Relaxed structures from a DFT study of CHC adsorbed on Si-terminated tetragonal MoSi2(112)

They can include metastable forms and reference structures, such as a clean host or a free molecule. Learned potentials proposed many of the starting structures, and made any amorphous part.

A slab (C2HMo24Si60), relaxed in rev-vdW-DF2 with the first 48 atoms held:
87
Lattice="12.8556 0 0 -3.222 9.6417 0 0 0 22.5" pbc="T T F"
Si 3.178 3.18 6
Si 9.606 3.18 6
Si -0.039 6.394 6
Si 6.389 6.394 6
Si 3.172 9.608 6
Si 9.6 9.608 6
Si 5.609 2.397 6.673
Si 12.036 2.397 6.673
Si 2.392 5.611 6.673
Si 8.82 5.611 6.673
Si -0.825 8.825 6.673
Si 5.603 8.825 6.673
Mo 1.581 1.583 7.321
Mo 8.009 1.583 7.321
Mo 4.793 4.797 7.321
Mo 11.22 4.797 7.321
Mo 1.576 8.011 7.321
Mo 8.004 8.011 7.321
Si 3.982 0.769 7.968
Si 10.41 0.769 7.968
Si 0.765 3.983 7.968
Si 7.193 3.983 7.968
Si 3.977 7.197 7.968
Si 10.404 7.197 7.968
Si 3.196 3.199 8.641
Si 9.624 3.199 8.641
Si -0.02 6.413 8.641
Si 6.407 6.413 8.641
Si 3.191 9.627 8.641
Si 9.619 9.627 8.641
Mo 5.597 2.385 9.289
Mo 12.024 2.385 9.289
Mo 2.38 5.599 9.289
Mo 8.808 5.599 9.289
Mo -0.836 8.813 9.289
Mo 5.591 8.813 9.289
Si 1.57 1.571 9.937
Si 7.997 1.571 9.937
Si 4.781 4.785 9.937
Si 11.209 4.785 9.937
Si 1.564 7.999 9.937
Si 7.992 7.999 9.937
Si 4 0.787 10.609
Si 10.428 0.787 10.609
Si 0.784 4.001 10.609
Si 7.212 4.001 10.609
Si 3.995 7.215 10.609
Si 10.423 7.215 10.609
Mo 3.194 3.186 11.271
Mo 9.617 3.197 11.274
Mo -0.027 6.397 11.279
Mo 6.402 6.399 11.265
Mo 3.186 9.621 11.264
Mo 9.607 9.629 11.268
Si 5.608 8.82 11.847
Si 5.61 2.405 11.857
Si 12.03 2.407 11.853
Si 2.395 5.628 11.853
Si 8.798 5.635 11.873
Si -0.794 8.809 11.901
Si 1.605 1.591 12.635
Si 8.011 1.553 12.702
Si 4.817 4.785 12.728
Si 11.242 4.793 12.661
Si 8.005 7.989 12.726
Si 1.54 7.971 12.848
Mo 10.414 7.298 13.11
Mo 4.014 0.789 13.194
Mo 10.472 0.809 13.187
Mo 0.812 3.995 13.166
Mo 7.258 4.03 13.21
Mo 4.027 7.227 13.153
Si 9.636 3.076 13.839
Si 3.214 3.13 13.872
Si 6.439 6.357 13.878
Si 3.212 9.555 13.862
Si 9.633 9.598 13.861
Si 0.098 6.273 13.975
Si -0.594 2.304 14.335
Si 5.84 2.291 14.319
Si 2.634 5.5 14.326
Si 5.834 8.698 14.322
Si 9.407 5.345 14.395
Si -0.911 8.971 14.5
C -1.209 7.131 14.987
C 10.312 6.695 15.341
H 9.709 7.347 15.987

A slab (C2HMo24Si60), relaxed in rev-vdW-DF2 with the first 48 atoms held:
87
Lattice="12.8556 0 0 -3.222 9.6417 0 0 0 22.5" pbc="T T F"
Si 3.178 3.18 6
Si 9.606 3.18 6
Si -0.039 6.394 6
Si 6.389 6.394 6
Si 3.172 9.608 6
Si 9.6 9.608 6
Si 5.609 2.397 6.673
Si 12.036 2.397 6.673
Si 2.392 5.611 6.673
Si 8.82 5.611 6.673
Si -0.825 8.825 6.673
Si 5.603 8.825 6.673
Mo 1.581 1.583 7.321
Mo 8.009 1.583 7.321
Mo 4.793 4.797 7.321
Mo 11.22 4.797 7.321
Mo 1.576 8.011 7.321
Mo 8.004 8.011 7.321
Si 3.982 0.769 7.968
Si 10.41 0.769 7.968
Si 0.765 3.983 7.968
Si 7.193 3.983 7.968
Si 3.977 7.197 7.968
Si 10.404 7.197 7.968
Si 3.196 3.199 8.641
Si 9.624 3.199 8.641
Si -0.02 6.413 8.641
Si 6.407 6.413 8.641
Si 3.191 9.627 8.641
Si 9.619 9.627 8.641
Mo 5.597 2.385 9.289
Mo 12.024 2.385 9.289
Mo 2.38 5.599 9.289
Mo 8.808 5.599 9.289
Mo -0.836 8.813 9.289
Mo 5.591 8.813 9.289
Si 1.57 1.571 9.937
Si 7.997 1.571 9.937
Si 4.781 4.785 9.937
Si 11.209 4.785 9.937
Si 1.564 7.999 9.937
Si 7.992 7.999 9.937
Si 4 0.787 10.609
Si 10.428 0.787 10.609
Si 0.784 4.001 10.609
Si 7.212 4.001 10.609
Si 3.995 7.215 10.609
Si 10.423 7.215 10.609
Mo 3.18 3.196 11.249
Mo 9.614 3.192 11.269
Mo -0.014 6.417 11.29
Mo 6.41 6.396 11.267
Mo 3.177 9.615 11.338
Mo 9.612 9.617 11.293
Si 8.817 5.61 11.847
Si 5.565 2.414 11.851
Si 12.048 2.386 11.857
Si 2.4 5.603 11.866
Si -0.805 8.817 11.87
Si 5.597 8.82 11.87
Si 8.051 1.594 12.626
Si 1.561 1.599 12.664
Si 4.803 4.758 12.713
Si 11.193 4.769 12.68
Si 1.589 7.944 12.725
Si 8.003 7.988 12.681
Mo 4.084 7.182 13.126
Mo 3.965 0.842 13.162
Mo 10.427 0.813 13.181
Mo 0.811 4.006 13.169
Mo 7.242 4.023 13.172
Mo -2.412 7.218 13.174
Si 3.198 3.126 13.861
Si 9.583 3.202 13.875
Si -0.144 6.28 13.869
Si 6.417 6.369 13.871
Si 9.469 9.626 13.888
Si 3.22 9.444 14.099
Si 5.974 2.188 14.279
Si 11.943 2.627 14.347
Si 2.76 5.426 14.343
Si 8.85 5.702 14.339
Si -1.159 9.146 14.336
Si 5.794 8.72 14.357
C 1.478 8.804 14.473
C 0.433 9.398 15.216
H 3.851 0.332 16.127
